Relaxed structures: Pnma SrCaSi(100) on R-3c Al2O3(01-12)

1 cell of SrCaSi(100) on 2 of Al2O3(01-12), with [010] along [01-1-1]; the film is strained by +4.3% and +4.1% in the plane and −2.5% along its normal. The learned potential PET-MAD placed the film on the substrate, for up to three pairs of terminations. DFT then relaxed up to 6 Å on each side of the interface, with the rest of the substrate held and the rest of the film rigid, and the same atoms of each slab alone.

The interface (40 Al, 12 Ca, 60 O, 12 Si and 12 Sr atoms), relaxed in r2SCAN+rVV10:
136
Lattice="0 5.1145 0 -9.4981 0 0 0 0 53.76" pbc="T T F"
O -6.357 1.017 6.923
O -1.608 1.017 6.923
O -5.515 3.575 6.924
O -0.766 3.575 6.924
Al -4.884 0.123 7.332
Al -0.135 0.123 7.332
Al -6.988 2.68 7.332
Al -2.239 2.68 7.332
O -8.568 1.597 7.838
O -3.819 1.597 7.838
O -8.053 4.154 7.838
O -3.304 4.154 7.838
Al -7.141 0.474 8.613
Al -2.392 0.474 8.613
Al -9.48 3.032 8.614
Al -4.731 3.032 8.614
O -6.388 2.291 9.062
O -1.639 2.291 9.062
O -5.484 4.849 9.063
O -0.735 4.849 9.063
O -7.86 0.562 10.339
O -3.111 0.562 10.339
O -8.762 3.118 10.339
O -4.013 3.118 10.339
Al -7.122 2.348 10.725
Al -2.373 2.348 10.725
Al -4.75 4.905 10.726
Al -0.001 4.905 10.726
O -5.669 1.233 11.432
O -0.92 1.233 11.432
O -6.203 3.791 11.432
O -1.454 3.791 11.432
Al -7.124 0.119 12.141
Al -2.375 0.119 12.141
Al -4.749 2.676 12.141
Al 0 2.676 12.141
O -7.851 1.909 12.496
O -3.102 1.909 12.496
O -8.771 4.466 12.496
O -4.022 4.466 12.496
O -6.396 0.206 13.841
O -1.647 0.206 13.841
O -5.476 2.763 13.841
O -0.727 2.763 13.841
Al -7.124 1.996 14.196
Al -2.375 1.996 14.196
Al -4.749 4.553 14.196
Al 0 4.553 14.196
O -8.578 0.881 14.904
O -3.829 0.881 14.904
O -8.044 3.438 14.904
O -3.295 3.438 14.904
Al -4.749 2.323 15.612
Al 0 2.323 15.612
Al -7.124 4.881 15.612
Al -2.375 4.881 15.612
O -6.396 1.556 15.968
O -1.647 1.556 15.968
O -5.476 4.114 15.968
O -0.727 4.114 15.968
O -8.771 2.411 17.313
O -4.022 2.411 17.313
O -7.851 4.968 17.313
O -3.102 4.968 17.313
Al -7.124 1.643 17.668
Al -2.375 1.643 17.668
Al -4.749 4.201 17.668
Al 0 4.201 17.668
O -5.666 0.536 18.35
O -0.921 0.525 18.363
O -6.204 3.088 18.365
O -1.454 3.077 18.368
Al -9.488 1.961 19.08
Al -4.756 1.968 19.086
Al -7.123 4.538 19.078
Al -2.381 4.516 19.055
O -7.863 1.204 19.478
O -3.107 1.185 19.466
O -8.762 3.752 19.465
O -4.025 3.76 19.465
O -6.419 4.637 20.721
O -1.599 4.57 20.712
O -5.473 2.035 20.768
O -0.724 2.011 20.768
Al -4.874 3.865 21.146
Al -7.084 1.216 21.233
Al -2.371 1.25 21.163
Al -9.4 3.831 21.184
O -3.297 2.674 21.884
O -8.547 0.147 22.019
O -3.799 0.109 21.971
O -8.059 2.688 22.013
Al -2.283 4.106 22.325
Al -0.083 1.631 22.488
Al -4.794 1.711 22.546
O -5.549 3.352 22.847
O -1.551 0.656 22.901
O -6.254 0.754 22.945
O -0.789 3.296 22.905
Al -7.185 4.201 22.967
Sr -4.656 4.564 24.642
Ca -0.982 4.537 24.872
Si -3.179 2.064 25.721
Si -7.718 4.42 25.705
Ca -6.307 1.935 26.395
Sr -0.505 1.976 27.506
Sr -3.816 4.531 27.964
Ca -7.568 4.486 28.753
Si -5.912 1.935 29.556
Si -1.161 4.493 29.729
Ca -2.837 1.956 30.441
Sr -8.588 1.948 31.459
Sr -5.185 4.511 31.762
Ca -1.438 4.502 32.774
Si -3.107 1.968 33.483
Si -7.857 4.522 33.663
Ca -6.186 1.943 34.371
Sr -0.433 1.952 35.385
Sr -3.839 4.507 35.688
Ca -7.585 4.51 36.708
Si -5.912 1.935 37.416
Si -1.161 4.493 37.589
Ca -2.837 1.956 38.302
Sr -8.588 1.948 39.319
Sr -5.185 4.511 39.622
Ca -1.438 4.502 40.634
Si -3.107 1.968 41.343
Si -7.857 4.522 41.523
Ca -6.19 1.962 42.17
Sr -0.404 1.957 43.23
Sr -3.847 4.521 43.566
Ca -7.414 4.518 44.54
Si -5.943 1.96 45.148
Si -1.072 4.517 45.595
Ca -3.095 1.959 46.128
Sr -8.748 1.964 46.851

The strained slab of Pnma SrCaSi(100) alone (12 Ca, 12 Si and 12 Sr atoms), relaxed in r2SCAN+rVV10:
36
Lattice="0 5.1145 0 -9.4981 0 0 0 0 35.84" pbc="T T F"
Sr -5.026 4.493 6.574
Ca -1.189 4.489 7.267
Si -3.22 1.935 7.84
Si -7.84 4.493 8.299
Ca -6.378 1.935 8.882
Sr -0.458 1.931 9.856
Sr -3.902 4.495 10.224
Ca -7.619 4.491 11.264
Si -5.936 1.929 11.938
Si -1.185 4.487 12.111
Ca -2.861 1.95 12.824
Sr -8.613 1.942 13.841
Sr -5.209 4.506 14.144
Ca -1.462 4.497 15.157
Si -3.131 1.963 15.865
Si -7.881 4.517 16.045
Ca -6.21 1.937 16.754
Sr -0.458 1.947 17.767
Sr -3.863 4.501 18.071
Ca -7.609 4.505 19.09
Si -5.936 1.929 19.799
Si -1.185 4.487 19.972
Ca -2.861 1.95 20.685
Sr -8.613 1.942 21.702
Sr -5.209 4.506 22.005
Ca -1.462 4.497 23.017
Si -3.131 1.963 23.726
Si -7.881 4.517 23.906
Ca -6.214 1.957 24.553
Sr -0.428 1.952 25.613
Sr -3.871 4.516 25.948
Ca -7.438 4.513 26.923
Si -5.968 1.954 27.53
Si -1.096 4.512 27.977
Ca -3.119 1.954 28.51
Sr -8.772 1.959 29.234
